Relaxed point defects in CuLiP2N4 (I-4)

Each is one defect in a periodic cell, named by the atoms that it adds and removes. Nearby atoms may have rearranged, and its site needn't be the most stable one. Unless it was free, the lattice is the bulk crystal's, which may come from another functional.

One N vacancy (Cu12Li12N47P24, charge -3), loosely relaxed in r2SCAN:
95
Lattice="4.4629 -4.4629 7.5512 -4.4629 4.4629 7.5512 -4.4629 -8.9257 0" pbc="T T T"
Cu -4.455 -8.879 0.032
P -2.986 -8.85 1.64
Li -4.455 -6.824 1.777
P -2.189 -4.505 1.863
Li -0.041 -2.274 1.88
N -3.327 -5.254 2.797
N -1.106 -3.749 2.852
N -1.176 0.706 2.913
N 0.916 -0.972 2.961
Cu -2.523 -7.174 3.187
P -4.417 -4.496 3.749
Cu -6.68 -6.674 3.771
P 0.016 -4.477 3.808
Cu -2.202 -2.246 3.78
P -0.075 -0.093 3.854
N -5.18 -5.576 4.714
N -3.667 -3.369 4.68
N 0.747 -3.335 4.743
N -3.776 -7.87 4.768
N -0.666 -5.565 4.771
N -0.851 -1.125 4.872
Li -2.188 -8.893 5.547
Li -2.198 -4.51 5.639
P -4.419 -2.249 5.628
P -4.453 -6.697 5.677
P 0.058 -6.695 5.68
Li 2.234 -4.454 5.658
Li -6.677 -4.438 5.694
P -0.009 -2.253 5.702
Li -2.257 0.045 5.755
N -5.535 -2.974 6.528
N -3.361 2.975 6.528
N -1.092 -11.902 6.588
N -1.095 -7.433 6.609
N -3.329 -5.941 6.605
N -3.312 -1.506 6.597
N 1.125 -1.494 6.624
N -5.583 -7.374 6.657
N 1.132 -5.919 6.664
N -1.1 -3.014 6.66
P -2.207 -11.163 7.541
Cu 0.037 -8.968 7.53
P -2.216 -6.69 7.537
P -6.705 -2.321 7.545
Cu -4.46 -8.896 7.569
P 2.233 -6.702 7.567
P -6.73 -6.601 7.56
Cu 0.019 -4.466 7.576
P -2.225 -2.247 7.565
Cu -4.435 0.011 7.556
Cu -4.574 -4.406 7.711
N -5.895 -1.077 8.424
N -1.469 -10.048 8.49
N -2.959 -7.799 8.493
N 1.498 -7.822 8.506
N -1.473 -5.586 8.496
N 2.953 -5.608 8.518
N -6.147 -5.417 8.498
N -2.958 -3.356 8.502
N 1.519 -3.342 8.506
N -1.487 -1.105 8.494
N -2.982 1.139 8.475
P -2.214 -8.921 9.425
Li 0.01 -6.715 9.417
Li -4.451 -2.203 9.416
Li 0.014 -2.219 9.422
P -2.233 0.034 9.429
Li -4.589 -6.468 9.5
P -2.218 -4.473 9.454
P 2.236 -4.483 9.451
N -3.341 -9.663 10.365
N -1.083 -8.2 10.372
N 1.098 -5.234 10.362
N -1.074 -3.7 10.356
N -3.319 -0.718 10.392
N -1.097 0.775 10.36
N -3.249 -5.217 10.455
N -5.251 -3.488 10.483
P -4.455 -8.904 11.309
Cu -2.193 -6.721 11.307
Cu -6.637 -6.625 11.327
P 0.012 -4.464 11.307
Cu -2.25 -2.243 11.347
P -4.375 -4.347 11.359
N -0.751 -1.105 12.232
N -3.702 -7.82 12.265
N -0.698 -5.576 12.258
N -5.159 -5.546 12.259
N 0.743 -3.35 12.253
N -3.545 -3.382 12.47
P -4.424 -6.651 13.19
P -0.014 -2.226 13.184
Li -2.147 -4.496 13.283
N -3.289 -5.902 14.07
N -1.108 -2.957 14.156

One N vacancy (Cu12Li12N47P24, charge +1), loosely relaxed in r2SCAN:
95
Lattice="4.4629 -4.4629 7.5512 -4.4629 4.4629 7.5512 -4.4629 -8.9257 0" pbc="T T T"
Li -4.526 -6.637 1.916
P -2.234 -4.462 1.882
Li -0.01 -2.24 1.887
N -3.352 -5.224 2.817
N -1.113 -3.724 2.82
N -1.089 0.748 2.804
N -3.342 -9.69 2.851
Cu -2.237 -6.715 3.674
P -4.464 -8.922 3.784
P -4.462 -4.464 3.773
P -0.002 -4.473 3.767
Cu -2.219 -2.238 3.772
Cu 2.209 -2.239 3.791
Cu -2.227 2.223 3.776
N -3.714 -7.813 4.723
N -5.201 -5.58 4.713
N -0.753 -5.583 4.709
N -3.7 -3.356 4.71
N 0.745 -3.35 4.707
N -0.747 -1.112 4.722
Li -6.686 -4.472 5.634
P -4.443 -2.234 5.649
Li -2.233 -8.922 5.668
P -4.458 -6.692 5.666
P -0.005 -6.694 5.662
Li -2.224 -4.467 5.665
Li 2.21 -4.468 5.657
P 0 -2.235 5.663
Li -2.225 0 5.671
N -5.583 -7.434 6.606
N -1.123 -7.441 6.603
N -3.343 -5.943 6.607
N 1.117 -5.95 6.603
N -5.571 -3 6.58
N -1.115 -2.98 6.604
N -3.343 -1.489 6.613
N 1.134 -1.496 6.596
N -3.351 3 6.626
N -1.082 -11.914 6.652
Cu -0.005 -8.93 7.531
P 2.223 -6.699 7.55
P -6.663 -2.243 7.528
Cu -4.454 -0.001 7.545
Cu -4.455 -8.927 7.55
P -6.69 -6.691 7.553
P -2.232 -6.691 7.552
Cu -4.484 -4.46 7.564
Cu -0.001 -4.466 7.55
P -2.224 -2.235 7.553
P 2.228 -2.23 7.563
N -1.492 -10.037 8.499
N -2.98 -7.803 8.498
N 1.481 -7.816 8.489
N -5.949 -5.561 8.483
N -1.481 -5.583 8.501
N 2.971 -5.589 8.497
N -2.971 -3.347 8.495
N 1.486 -3.345 8.499
N -5.939 -1.127 8.493
N -1.478 -1.116 8.493
N -2.97 1.127 8.503
P -2.237 -8.919 9.444
Li -4.456 -6.691 9.441
Li 0.001 -6.692 9.442
P -2.226 -4.463 9.443
P 2.23 -4.466 9.439
P -6.694 -4.443 9.445
Li -4.445 -2.238 9.435
Li -0.001 -2.231 9.441
P -2.225 -0.002 9.439
N -3.351 -9.671 10.387
N -1.111 -8.178 10.385
N -3.351 -5.21 10.382
N 1.122 -5.206 10.391
N -5.563 -3.7 10.386
N -1.11 -3.715 10.389
N -3.348 -0.749 10.374
N -1.115 0.75 10.39
Cu -2.227 -6.689 11.343
P -4.454 -4.465 11.333
P 0.007 -4.458 11.33
Cu -2.231 -2.23 11.328
P 0 0.001 11.327
N -3.714 -7.811 12.271
N -5.217 -5.583 12.27
N -0.736 -5.575 12.273
N -3.716 -3.353 12.279
N 0.755 -3.343 12.28
N -0.746 -1.105 12.285
P -4.459 -6.698 13.212
Li -2.217 -4.457 13.207
P -0.002 -2.231 13.216
N -3.35 -5.942 14.161
N -1.115 -2.982 14.165
Cu -0.037 -0.034 15.006

One N vacancy (Cu12Li12N47P24, charge -1), loosely relaxed in r2SCAN:
95
Lattice="4.4629 -4.4629 7.5512 -4.4629 4.4629 7.5512 -4.4629 -8.9257 0" pbc="T T T"
P -2.238 -4.484 1.842
Li -4.455 -6.687 1.923
Li -0.017 -2.247 1.868
N -3.354 -5.225 2.811
N -1.124 -3.739 2.811
N -1.063 0.694 2.836
N -3.345 -9.862 3.047
Cu -2.28 -6.748 3.686
Cu -6.665 -6.713 3.772
P -4.449 -4.47 3.771
P -0.032 -4.487 3.778
Cu -2.212 -2.24 3.767
P -0.002 -0.079 3.839
N -5.196 -5.584 4.716
N -0.803 -5.583 4.718
N -3.69 -3.353 4.697
N -3.732 -7.844 4.752
N 0.712 -3.403 4.761
N -0.796 -1.137 4.808
Li -2.246 -8.943 5.641
P -0.033 -6.693 5.649
Li -6.677 -4.436 5.632
P -4.439 -2.22 5.632
P -4.469 -6.708 5.673
Li -2.252 -4.473 5.686
Li 2.271 -4.451 5.737
P -0.011 -2.271 5.702
Li -2.247 0.001 5.695
N -5.58 -2.945 6.524
N -5.595 -7.453 6.604
N -1.143 -7.438 6.603
N 1.102 -5.959 6.591
N -3.369 -5.949 6.627
N -3.324 -1.491 6.593
N 1.138 -1.522 6.616
N -1.004 -11.862 6.654
N -1.119 -3.014 6.652
N -3.335 3.016 6.664
P -6.824 -2.19 7.375
Cu 0.006 -8.944 7.511
P 2.222 -6.697 7.545
P -2.176 -11.158 7.553
P -2.248 -6.693 7.558
Cu 0.019 -4.483 7.571
Cu -4.605 -4.433 7.575
P -2.246 -2.247 7.558
Cu -4.498 -0.018 7.553
Cu 0 -0.016 7.564
P -2.223 2.213 7.582
Cu -8.181 -3.962 7.789
N -5.996 -1.125 8.424
N -1.464 -10.026 8.504
N -2.983 -7.81 8.507
N 1.463 -7.807 8.488
N -1.498 -5.582 8.507
N 2.971 -5.606 8.48
N -3.006 -3.351 8.496
N 1.544 -3.348 8.492
N -1.495 -1.139 8.502
N -3.001 1.077 8.481
N -5.932 -5.687 8.59
P -2.227 -8.922 9.448
Li 0.007 -6.685 9.449
P -2.246 -4.455 9.444
P 2.277 -4.487 9.423
Li -4.574 -2.264 9.373
Li 0.02 -2.233 9.406
P -2.258 -0.027 9.44
Li -4.461 -6.713 9.485
P -6.875 -4.579 9.478
N -5.663 -3.748 10.34
N -3.344 -9.676 10.387
N -1.107 -8.181 10.392
N -3.366 -5.188 10.382
N 1.135 -5.187 10.374
N -1.108 -3.699 10.376
N -3.379 -0.77 10.383
N -1.124 0.703 10.375
P -4.461 -8.923 11.33
Cu -2.208 -6.664 11.297
P -4.524 -4.442 11.286
P 0.031 -4.429 11.314
Cu -2.226 -2.216 11.332
Cu -2.212 2.082 11.393
N -3.718 -7.779 12.231
N -5.268 -5.573 12.211
N -0.697 -5.554 12.237
N -3.772 -3.319 12.22
N 0.764 -3.312 12.279
N -0.733 -1.087 12.304
Li -2.196 -4.361 13.051
P -4.447 -6.62 13.153
P 0.019 -2.196 13.249
N -3.292 -5.726 13.884
N -1.12 -2.966 14.141

One N vacancy (Cu12Li12N47P24, charge -2, atomic moments summing to 0.5 μB), loosely relaxed in r2SCAN:
95
Lattice="4.4629 -4.4629 7.5512 -4.4629 4.4629 7.5512 -4.4629 -8.9257 0" pbc="T T T"
Li -4.253 -6.855 1.779
P -2.202 -4.439 1.861
Li 0.016 -2.213 1.897
N -3.327 -5.204 2.809
N -1.112 -3.688 2.851
N -1.085 0.699 2.867
N -3.367 -9.841 3.045
Cu -2.28 -6.762 3.657
Cu -6.656 -6.705 3.761
P -4.44 -4.473 3.765
P -0.019 -4.461 3.792
Cu -2.226 -2.222 3.8
P -0.001 -0.068 3.852
N -5.194 -5.577 4.717
N -0.776 -5.575 4.719
N -3.706 -3.355 4.716
N -3.733 -7.836 4.77
N 0.728 -3.384 4.778
N -0.795 -1.126 4.834
Li -2.231 -8.946 5.621
P -0.015 -6.696 5.643
P -4.466 -6.697 5.677
Li -2.245 -4.468 5.679
Li 2.264 -4.456 5.684
Li -6.691 -4.424 5.699
P -0.005 -2.258 5.715
P -4.469 -2.234 5.664
Li -2.25 0.014 5.706
N -1.046 -11.892 6.62
N -5.585 -7.433 6.621
N -1.126 -7.439 6.6
N -3.352 -5.943 6.622
N 1.11 -5.947 6.589
N -5.593 -2.951 6.577
N -3.333 -1.494 6.602
N 1.139 -1.514 6.634
N -3.339 2.968 6.576
N -1.118 -3.005 6.661
Cu 0.031 -8.948 7.519
P -2.235 -6.694 7.548
P 2.229 -6.685 7.536
P -6.794 -2.189 7.526
Cu -4.448 0.038 7.547
P -2.175 -11.165 7.556
P -6.698 -6.671 7.566
Cu 0.025 -4.477 7.571
Cu -4.565 -4.43 7.594
P -2.249 -2.24 7.567
Cu 0.002 -0.004 7.567
Cu -8.705 -4.402 7.672
N -5.91 -1.009 8.427
N -1.444 -10.043 8.503
N -2.966 -7.813 8.499
N 1.476 -7.773 8.499
N -5.991 -5.578 8.524
N -1.488 -5.584 8.497
N 2.987 -5.584 8.47
N -2.996 -3.347 8.508
N 1.537 -3.346 8.506
N -1.499 -1.123 8.506
N -2.987 1.113 8.487
P -2.208 -8.931 9.436
Li -4.5 -6.651 9.438
Li 0.005 -6.692 9.437
P -7.021 -4.457 9.395
P -2.246 -4.469 9.442
P 2.277 -4.479 9.44
Li -4.574 -2.258 9.408
Li 0.015 -2.233 9.418
P -2.251 0.003 9.441
N -3.336 -9.674 10.371
N -1.096 -8.183 10.38
N -3.346 -5.211 10.389
N 1.129 -5.212 10.363
N -5.616 -3.729 10.366
N -1.103 -3.72 10.366
N -3.368 -0.739 10.389
N -1.107 0.731 10.368
P -4.45 -8.92 11.316
Cu -2.215 -6.688 11.305
P 0.019 -4.464 11.307
P -4.517 -4.448 11.288
Cu -2.243 -2.231 11.319
Cu -2.203 2.138 11.369
N -3.707 -7.806 12.248
N -5.236 -5.584 12.236
N -0.715 -5.569 12.248
N 0.754 -3.343 12.247
N -3.735 -3.337 12.251
N -0.737 -1.109 12.254
Li -2.208 -4.416 13.11
P -4.432 -6.643 13.177
P 0.006 -2.227 13.2
N -3.296 -5.792 13.958
N -1.131 -2.961 14.121

One P vacancy (Cu12Li12N48P23, charge -5), relaxed in r2SCAN:
95
Lattice="4.4629 -4.4629 7.5512 -4.4629 4.4629 7.5512 -4.4629 -8.9257 0" pbc="T T T"
Cu 0.002 -0.003 0.097
P -2.231 -4.466 1.919
Li -4.074 -7.497 2.735
Li -0.399 -1.389 2.748
N -3.131 -9.777 2.787
N -3.364 -5.176 2.84
N -1.1 -3.756 2.843
N -1.329 0.838 2.789
P 0.033 -4.482 3.754
P -4.495 -4.446 3.754
Cu -2.108 -6.741 3.884
Cu -2.351 -2.189 3.886
Li -3.218 -9.343 4.714
N -3.648 -7.585 4.703
N -0.698 -5.612 4.701
N -3.762 -3.316 4.7
N -0.815 -1.342 4.707
Li -1.245 0.414 4.72
N -5.241 -5.462 4.765
N 0.781 -3.467 4.765
P -4.362 -6.608 5.633
Li -2.231 -4.466 5.58
P -0.1 -2.323 5.633
P 0.009 -6.71 5.693
Li -6.702 -4.456 5.714
Li 2.239 -4.476 5.714
P -4.472 -2.221 5.694
N -5.512 -7.392 6.533
N 1.049 -1.54 6.537
N -1.142 -11.908 6.604
N 1.149 -5.967 6.609
N -5.613 -2.964 6.607
N -3.322 2.976 6.605
N -1.085 -7.386 6.674
N -3.307 -5.817 6.668
N -1.156 -3.115 6.666
N -3.379 -1.547 6.678
Cu 0.002 -0.001 7.401
P -6.62 -6.708 7.5
P 2.158 -2.221 7.502
Cu -0.037 -8.954 7.564
P -2.236 -6.654 7.554
P 2.256 -6.673 7.595
Cu -0.034 -4.555 7.552
Cu -4.426 -4.373 7.556
P -6.718 -2.257 7.596
P -2.225 -2.277 7.555
Cu -4.423 0.026 7.563
N -1.582 -10.011 8.419
N -5.822 -5.582 8.377
N 1.361 -3.345 8.38
N -2.877 1.082 8.418
N -3.011 -7.765 8.483
N 1.502 -7.809 8.507
N 2.92 -5.532 8.519
N -7.381 -3.397 8.522
N -1.449 -1.164 8.483
N -5.963 -1.12 8.506
N -1.485 -5.59 8.567
N -2.976 -3.339 8.568
P -2.263 -8.915 9.382
Li -4.463 -6.685 9.424
Li -0.004 -6.699 9.419
P -6.613 -4.574 9.438
P 2.15 -4.358 9.436
Li -4.46 -2.231 9.422
Li -0.001 -2.245 9.426
P -2.2 -0.016 9.381
P -2.231 -4.466 9.484
N -1.137 -8.168 10.334
N 0.997 -5.207 10.329
N -5.461 -3.724 10.332
N -3.326 -0.762 10.331
N -3.37 -9.645 10.36
N -3.322 -5.237 10.431
N -1.142 -3.695 10.434
N -1.092 0.713 10.361
Cu -2.237 -11.058 11.226
Cu -2.221 2.126 11.229
Cu -2.215 -6.713 11.346
Cu -2.247 -2.214 11.344
P 0.001 -0.002 11.334
P -4.457 -4.477 11.353
P -0.005 -4.453 11.353
N -3.719 -7.823 12.291
N -5.188 -5.595 12.274
N -0.765 -5.548 12.323
N -3.696 -3.381 12.321
N 0.727 -3.333 12.272
N -0.741 -1.106 12.291
P -4.489 -6.696 13.233
P 0.026 -2.236 13.232
Li -2.232 -4.465 13.295
N -3.364 -5.971 14.191
N -1.1 -2.961 14.188

One P vacancy (Cu12Li12N48P23, charge -4, atomic moments summing to 0.9 μB), loosely relaxed in r2SCAN:
95
Lattice="4.4629 -4.4629 7.5512 -4.4629 4.4629 7.5512 -4.4629 -8.9257 0" pbc="T T T"
Cu 0 0.001 0.131
P -2.228 -4.466 1.918
Li -4.082 -7.478 2.718
Li -0.393 -1.416 2.733
N -3.136 -9.773 2.788
N -1.102 -3.756 2.849
N -1.332 0.848 2.783
N -3.357 -5.184 2.851
P 0.036 -4.486 3.751
P -4.497 -4.444 3.754
Cu -2.138 -6.724 3.895
Cu -2.343 -2.197 3.888
Li -3.199 -9.339 4.721
N -3.655 -7.588 4.708
N -0.697 -5.617 4.7
N -3.762 -3.316 4.7
N -0.817 -1.342 4.708
Li -1.266 0.412 4.728
N -5.247 -5.464 4.761
N 0.785 -3.466 4.76
P -4.374 -6.599 5.635
Li -2.232 -4.461 5.583
P -0.091 -2.327 5.63
P 0.016 -6.713 5.696
Li -6.703 -4.453 5.717
Li 2.241 -4.48 5.712
P -4.474 -2.219 5.695
N -5.517 -7.392 6.537
N 1.052 -1.537 6.536
N -1.138 -11.911 6.605
N 1.147 -5.965 6.618
N -5.611 -2.965 6.611
N -3.324 2.978 6.613
N -1.087 -7.387 6.669
N -3.311 -5.817 6.665
N -1.147 -3.112 6.667
N -3.374 -1.544 6.67
Cu -4.463 -8.924 7.354
P -6.625 -6.706 7.511
P 2.164 -2.222 7.5
Cu -0.04 -8.951 7.563
P -2.238 -6.655 7.551
P 2.257 -6.68 7.595
Cu -0.04 -4.546 7.553
Cu -4.425 -4.377 7.556
P -6.716 -2.253 7.595
P -2.226 -2.273 7.553
Cu -4.419 0.023 7.563
N -1.581 -10.012 8.419
N -5.82 -5.58 8.383
N 1.362 -3.351 8.375
N -2.878 1.084 8.427
N -3.015 -7.772 8.474
N 1.5 -7.809 8.512
N 2.922 -5.533 8.518
N -7.382 -3.396 8.522
N -1.442 -1.156 8.471
N -5.961 -1.122 8.511
N -1.485 -5.588 8.56
N -2.975 -3.338 8.563
P -2.263 -8.915 9.381
Li -4.457 -6.688 9.426
Li -0.009 -6.701 9.42
P -6.61 -4.569 9.441
P 2.145 -4.363 9.437
Li -4.455 -2.232 9.42
Li -0.005 -2.243 9.425
P -2.198 -0.018 9.384
P -2.233 -4.465 9.482
N -1.135 -8.17 10.33
N 1.003 -5.211 10.332
N -5.47 -3.715 10.346
N -3.324 -0.766 10.331
N -3.368 -9.648 10.359
N -3.326 -5.236 10.426
N -1.139 -3.695 10.428
N -1.091 0.712 10.364
Cu -2.249 -11.069 11.22
Cu -2.213 2.14 11.218
Cu -2.217 -6.712 11.342
Cu -2.242 -2.218 11.345
P 0.003 -0.004 11.337
P -4.455 -4.476 11.354
P -0.007 -4.453 11.352
N -3.717 -7.824 12.293
N -5.19 -5.598 12.273
N -0.765 -5.549 12.32
N -3.693 -3.383 12.323
N 0.731 -3.332 12.27
N -0.738 -1.107 12.296
P -4.484 -6.695 13.233
P 0.026 -2.238 13.236
Li -2.229 -4.468 13.294
N -3.364 -5.968 14.195
N -1.1 -2.966 14.19

One interstitial N atom (Cu12Li12N49P24, charge +1), loosely relaxed in r2SCAN:
97
Lattice="4.4629 -4.4629 7.5512 -4.4629 4.4629 7.5512 -4.4629 -8.9257 0" pbc="T T T"
N -3.336 -7.417 0.597
N -3.112 -7.847 1.839
P -2.237 -4.432 1.852
Li -0.011 -2.265 1.894
Li -4.6 -6.63 1.989
N -3.336 -5.184 2.815
N -1.108 -3.723 2.805
N -1.12 0.677 2.874
N -3.329 -9.889 3.049
Cu -2.227 -6.736 3.485
Cu -6.679 -6.7 3.776
P -4.453 -4.458 3.774
P -0.016 -4.488 3.76
Cu -2.223 -2.239 3.763
P -0.019 -0.06 3.845
N -3.73 -7.844 4.749
N -5.194 -5.583 4.705
N -0.782 -5.625 4.664
N -3.693 -3.357 4.714
N 0.712 -3.405 4.752
N -0.799 -1.148 4.788
Li 2.226 -4.474 5.644
P -4.428 -2.223 5.638
Li -2.234 -8.938 5.661
P -4.461 -6.701 5.666
P -0.003 -6.694 5.653
Li -6.676 -4.457 5.66
Li -2.229 -4.48 5.662
P -0.024 -2.272 5.691
Li -2.232 -0.002 5.699
N -1.102 -11.877 6.562
N -5.589 -7.419 6.624
N -1.128 -7.434 6.581
N -3.355 -5.938 6.609
N 1.114 -5.931 6.587
N -1.128 -3.02 6.637
N -5.582 -2.942 6.56
N -3.334 -1.494 6.616
N 1.109 -1.509 6.605
N -3.352 2.999 6.635
P -6.699 -2.059 7.357
Cu -0.039 -13.327 7.503
P -2.219 -11.15 7.537
Cu 0.006 -8.921 7.504
P -2.232 -6.688 7.54
P 2.233 -6.683 7.521
Cu -4.438 0.012 7.529
Cu 0.021 -4.47 7.559
Cu -4.501 -4.436 7.566
P -2.234 -2.251 7.563
Cu -0.002 -0.005 7.558
P -2.242 2.232 7.567
N -5.959 -1.085 8.437
N -1.477 -10.023 8.462
N -2.974 -7.802 8.488
N 1.479 -7.782 8.471
N -5.986 -5.556 8.527
N -1.477 -5.584 8.488
N 3.005 -5.572 8.46
N -2.985 -3.357 8.513
N 1.525 -3.344 8.494
N -1.481 -1.129 8.493
N -2.974 1.116 8.508
P -2.223 -8.922 9.422
Li -4.431 -6.702 9.446
Li -0.003 -6.697 9.42
P -2.205 -4.467 9.441
P 2.246 -4.478 9.439
Li -4.482 -2.259 9.389
Li 0.021 -2.233 9.414
P -2.228 -0.018 9.437
P -6.644 -4.677 9.716
N 1.114 -5.229 10.349
N -3.332 -9.681 10.367
N -1.097 -8.185 10.373
N -3.29 -5.227 10.416
N -1.084 -3.707 10.374
N -3.354 -0.762 10.37
N -1.099 0.726 10.377
N -5.497 -3.791 10.46
P -4.438 -8.938 11.318
Cu -2.182 -6.714 11.309
P 0.034 -4.459 11.308
Cu -2.21 -2.219 11.309
P -4.371 -4.485 11.386
Cu -2.206 2.081 11.394
N -5.213 -5.586 12.242
N -0.702 -5.569 12.249
N -3.696 -7.817 12.252
N -3.67 -3.338 12.293
N 0.775 -3.348 12.272
N -0.726 -1.112 12.272
Li -2.146 -4.372 13.095
P -4.439 -6.666 13.159
P 0.017 -2.233 13.206
N -3.28 -5.786 13.908
N -1.11 -2.97 14.141

One interstitial N atom (Cu12Li12N49P24, charge -1), loosely relaxed in r2SCAN:
97
Lattice="4.4629 -4.4629 7.5512 -4.4629 4.4629 7.5512 -4.4629 -8.9257 0" pbc="T T T"
N -3.352 -7.32 0.406
N -3.386 -8.237 1.432
Li -4.469 -6.704 1.919
P -2.216 -4.447 1.877
Li 0.011 -2.24 1.913
N -3.324 -5.21 2.823
N -1.109 -3.704 2.843
N -1.14 0.665 2.92
N -3.31 -9.893 3.094
Cu -6.661 -6.69 3.769
Cu -2.246 -6.725 3.755
P -4.436 -4.466 3.769
P -0.014 -4.463 3.794
Cu -2.217 -2.22 3.79
P 0.004 -0.075 3.843
N -3.723 -7.834 4.746
N -5.191 -5.568 4.724
N -0.775 -5.577 4.719
N -3.684 -3.353 4.713
N 0.722 -3.397 4.789
N -0.786 -1.143 4.812
Li -2.232 -8.951 5.641
P -4.413 -2.21 5.634
P -4.459 -6.701 5.667
P -0.014 -6.689 5.651
Li -2.235 -4.468 5.684
Li 2.259 -4.47 5.673
Li -6.692 -4.404 5.729
P -0.009 -2.26 5.716
Li -2.227 0.01 5.663
N -1.109 -11.854 6.54
N -5.577 -7.449 6.607
N -1.129 -7.434 6.594
N 1.116 -5.956 6.595
N -3.358 -5.94 6.622
N -5.548 -2.902 6.57
N -3.304 -1.471 6.595
N 1.108 -1.495 6.641
N -3.314 2.959 6.604
N -1.12 -3.009 6.659
P -6.68 -1.999 7.36
P -2.189 -11.156 7.536
Cu 0.017 -8.938 7.496
P -2.234 -6.688 7.547
P 2.224 -6.71 7.539
Cu -4.415 0.033 7.538
Cu -4.457 -8.924 7.568
Cu 0.032 -4.473 7.571
Cu -4.535 -4.425 7.576
P -2.233 -2.233 7.568
P -2.214 2.213 7.569
N -5.892 -1.039 8.448
N -1.461 -10.028 8.479
N -2.963 -7.801 8.503
N 1.474 -7.811 8.488
N -1.486 -5.573 8.49
N 2.958 -5.626 8.512
N -2.996 -3.337 8.509
N 1.54 -3.35 8.497
N -1.485 -1.126 8.517
N -2.97 1.106 8.508
N -5.924 -5.645 8.553
P -2.204 -8.925 9.433
Li 0.001 -6.697 9.42
P -2.228 -4.456 9.437
Li -4.529 -2.25 9.425
Li 0.034 -2.225 9.419
Li -4.431 -6.711 9.474
P 2.254 -4.484 9.451
P -2.229 -0.009 9.46
P -6.738 -4.661 9.614
N -3.319 -9.671 10.381
N -1.081 -8.18 10.373
N -3.323 -5.204 10.393
N 1.1 -5.223 10.35
N -5.594 -3.772 10.395
N -1.1 -3.703 10.371
N -3.359 -0.742 10.397
N -1.089 0.724 10.387
P -4.425 -8.92 11.337
Cu -2.189 -6.697 11.296
P -4.452 -4.459 11.325
P 0.025 -4.455 11.301
Cu -2.21 -2.204 11.314
Cu -2.17 2.071 11.423
N -5.212 -5.569 12.235
N -0.696 -5.565 12.241
N -3.727 -3.302 12.225
N -3.682 -7.798 12.264
N 0.761 -3.346 12.255
N -0.715 -1.113 12.265
Li -2.162 -4.324 12.997
P -4.407 -6.627 13.189
P 0.02 -2.234 13.212
N -3.222 -5.682 13.85
N -1.117 -2.98 14.134
Cu -0.101 -0.173 15.051

One interstitial N atom (Cu12Li12N49P24, charge -3), loosely relaxed in r2SCAN:
97
Lattice="4.4629 -4.4629 7.5512 -4.4629 4.4629 7.5512 -4.4629 -8.9257 0" pbc="T T T"
P -2.085 -4.313 1.773
Li -4.407 -6.651 1.919
Li -0.063 -2.29 1.869
N -3.353 -9.713 2.842
N -3.341 -5.162 2.847
N -1.116 0.734 2.832
N -1.22 -3.736 3.152
Cu -2.233 -6.638 3.729
P -4.438 -4.441 3.744
Cu 2.23 -2.255 3.805
Cu -2.269 -2.154 3.78
P -0.001 -0.012 3.766
P -0.003 -4.454 3.853
N -3.717 -7.81 4.695
N -0.695 -5.634 4.745
N -5.221 -5.55 4.712
N -3.759 -3.323 4.739
N -0.724 -1.11 4.747
N 0.801 -3.366 4.808
Li -2.198 -4.444 5.491
Li -2.24 -8.918 5.638
P -4.461 -6.676 5.619
Li -2.226 0.027 5.61
P 0.034 -6.718 5.722
Li -6.698 -4.465 5.689
P -4.493 -2.223 5.678
P 0.025 -2.231 5.688
Li 2.258 -4.594 5.756
N -1.123 -11.899 6.619
N -1.174 -7.465 6.576
N -5.571 -7.428 6.565
N -3.35 -5.929 6.577
N -5.608 -2.965 6.62
N -1.1 -2.978 6.628
N -3.301 -1.5 6.58
N 1.13 -1.461 6.625
N -3.378 2.92 6.599
N 1.077 -5.997 6.695
Cu -4.466 -8.907 7.535
P -6.684 -6.701 7.531
P -2.24 -6.685 7.518
Cu 0.033 -4.502 7.527
Cu -4.458 -4.437 7.525
Cu -4.265 -0.147 7.451
P -2.228 -11.145 7.57
Cu -0.045 -8.925 7.575
P 2.363 -6.92 7.631
Cu 4.423 -4.524 7.555
P -6.717 -2.256 7.64
P -2.208 -2.231 7.57
N -5.468 0.954 8.316
N -1.478 -10.033 8.507
N -2.984 -7.788 8.479
N -5.933 -5.562 8.451
N -1.522 -5.57 8.481
N 2.945 -5.532 8.467
N -7.507 -3.454 8.454
N -2.99 -3.326 8.503
N 1.464 -3.29 8.529
N -1.459 -1.125 8.525
N -2.822 1.149 8.532
N 1.213 -7.78 8.575
N -6.056 -1.353 8.732
P -2.203 -8.885 9.424
Li -4.47 -6.668 9.385
Li -0.056 -6.652 9.442
P -6.719 -4.499 9.427
P -2.256 -4.465 9.433
P 2.226 -4.47 9.406
Li -4.471 -2.221 9.523
Li 0.008 -2.208 9.503
P -2.184 0.033 9.469
N -3.317 -9.62 10.357
N -1.134 -8.136 10.399
N -3.381 -5.21 10.366
N 1.092 -5.196 10.363
N -5.609 -3.763 10.389
N -1.14 -3.72 10.377
N -3.329 -0.688 10.404
N -1.048 0.802 10.374
Cu -2.199 -11.127 11.303
P -4.395 -8.851 11.309
Cu -2.223 -6.647 11.325
P -4.489 -4.471 11.341
P -0.005 -4.45 11.31
Cu -2.25 -2.22 11.339
N 0.765 -3.313 12.188
N -0.663 -1.019 12.193
N -3.666 -7.759 12.288
N -5.215 -5.593 12.29
N -0.748 -5.549 12.276
N -3.744 -3.395 12.285
P -0.042 -2.215 13.13
Li -2.24 -4.486 13.226
P -4.451 -6.683 13.254
N -1.375 -2.796 13.688
N -3.35 -5.952 14.216
